Relaxed surfaces of PtNi3 (Pm-3m)

Miller indices refer to the conventional cell with roughly a = 3.6 Å. A slab's termination, or an adsorbate's site, needn't be the most stable one. Unless it was free, the lattice is the bulk crystal's, which may come from another functional.

A (111) slab with NiPt3 beyond the crystal's formula (Ni13Pt7, net moment 14.3 μB), relaxed in r2SCAN:
20
Lattice="5.1234 0 0 2.5617 4.437 0 0 0 22.5865" pbc="T T F"
Pt 3.757 2.169 7.024
Ni 6.361 2.186 7.082
Ni 5.073 4.416 7.082
Pt 7.643 4.413 7.062
Ni 1.273 0.735 9.184
Ni 3.847 0.729 9.193
Ni 2.555 2.967 9.193
Pt 5.137 2.966 9.224
Pt 2.562 1.479 11.293
Ni 5.123 1.479 11.293
Ni 3.843 3.698 11.293
Ni 6.404 3.698 11.293
Ni 3.85 2.223 13.403
Ni 6.399 2.229 13.394
Ni 5.13 4.428 13.394
Pt 7.672 4.429 13.362
Ni 3.886 0.772 15.504
Ni 2.612 2.979 15.504
Pt 5.165 2.982 15.524
Pt 1.366 0.789 15.563

A (111) slab with Pt8 beyond the crystal's formula (Ni24Pt16, net moment 26.5 μB), relaxed in r2SCAN:
40
Lattice="5.1234 0 0 0 8.874 0 0 0 22.5865" pbc="T T F"
Pt 0.031 0.001 7.031
Pt 3.896 2.277 7.018
Pt 3.846 6.618 6.987
Pt 2.559 8.862 6.973
Ni 1.277 2.244 7.079
Ni 0.001 4.431 7.084
Pt 2.49 4.435 7.061
Ni 1.283 6.644 7.058
Ni 5.123 1.468 9.193
Ni 1.276 3.692 9.185
Ni 3.83 3.713 9.195
Pt 0.024 5.905 9.221
Ni 2.566 5.904 9.188
Ni 1.272 8.131 9.182
Ni 3.867 8.143 9.192
Pt 2.544 1.484 9.258
Ni 1.265 0.742 11.292
Ni 3.83 0.735 11.318
Pt 0 2.958 11.293
Ni 2.562 2.958 11.293
Ni 1.293 5.181 11.268
Ni 3.858 5.174 11.294
Ni 0 7.395 11.293
Pt 2.562 7.395 11.293
Pt 2.58 4.432 13.329
Ni 2.557 0.012 13.398
Pt 5.1 0.011 13.365
Ni 1.293 2.203 13.392
Ni 3.848 2.224 13.401
Ni 0.001 4.448 13.394
Ni 1.257 6.647 13.395
Ni 3.851 6.659 13.404
Pt 2.634 1.481 15.526
Ni 5.122 1.485 15.502
Ni 3.847 3.672 15.508
Ni 3.841 8.146 15.529
Pt 1.227 3.639 15.568
Pt 2.565 5.928 15.614
Pt 5.093 5.915 15.555
Pt 1.278 8.173 15.6

A (111) slab with Ni2Pt6 beyond the crystal's formula (Ni11Pt9, net moment 13 μB), relaxed in r2SCAN:
20
Lattice="5.1234 0 0 2.5617 4.437 0 0 0 22.5865" pbc="T T F"
Pt 1.291 2.142 6.98
Pt 3.833 2.142 6.98
Pt 2.562 4.369 7.026
Ni 5.123 4.375 7.032
Ni 1.271 0.729 9.186
Ni 3.853 0.729 9.186
Ni 2.562 2.972 9.189
Pt 5.123 2.977 9.242
Pt 2.562 1.479 11.293
Ni 5.123 1.479 11.293
Ni 3.843 3.698 11.293
Ni 6.404 3.698 11.293
Pt 2.562 4.418 13.345
Ni 3.853 2.229 13.401
Ni 6.394 2.229 13.401
Ni 5.123 4.423 13.398
Pt 1.291 0.816 15.607
Pt 3.833 0.816 15.607
Ni 2.562 3.02 15.555
Pt 5.123 3.026 15.56

A (111) slab with Ni8 beyond the crystal's formula (Ni32Pt8, net moment 30.6 μB), relaxed in r2SCAN:
40
Lattice="5.1234 0 0 0 8.874 0 0 0 22.5865" pbc="T T F"
Pt 2.562 4.438 7.107
Ni 0 0 7.222
Ni 1.228 2.2 7.171
Ni 3.896 2.2 7.171
Ni 0 4.374 7.152
Ni 1.31 6.721 7.167
Ni 3.813 6.721 7.167
Ni 2.562 8.836 7.187
Ni 0 1.456 9.192
Pt 2.562 1.472 9.217
Ni 1.279 3.696 9.195
Ni 3.845 3.696 9.195
Pt 0 5.924 9.202
Ni 2.562 5.923 9.193
Ni 1.263 8.146 9.191
Ni 3.86 8.146 9.191
Ni 1.28 0.739 11.299
Ni 3.843 0.739 11.299
Pt 0 2.958 11.293
Ni 2.562 2.958 11.293
Ni 1.28 5.177 11.287
Ni 3.843 5.177 11.287
Ni 0 7.395 11.293
Pt 2.562 7.395 11.293
Ni 1.279 2.22 13.392
Ni 3.845 2.22 13.392
Pt 2.562 4.444 13.37
Ni 0 4.46 13.395
Ni 1.263 6.644 13.395
Ni 3.86 6.644 13.395
Pt 0 8.866 13.384
Ni 2.562 8.867 13.393
Ni 0 1.542 15.435
Ni 1.228 3.716 15.415
Ni 3.896 3.716 15.415
Ni 0 5.916 15.365
Ni 2.562 5.954 15.4
Ni 1.31 8.069 15.419
Ni 3.813 8.069 15.419
Pt 2.562 1.478 15.48
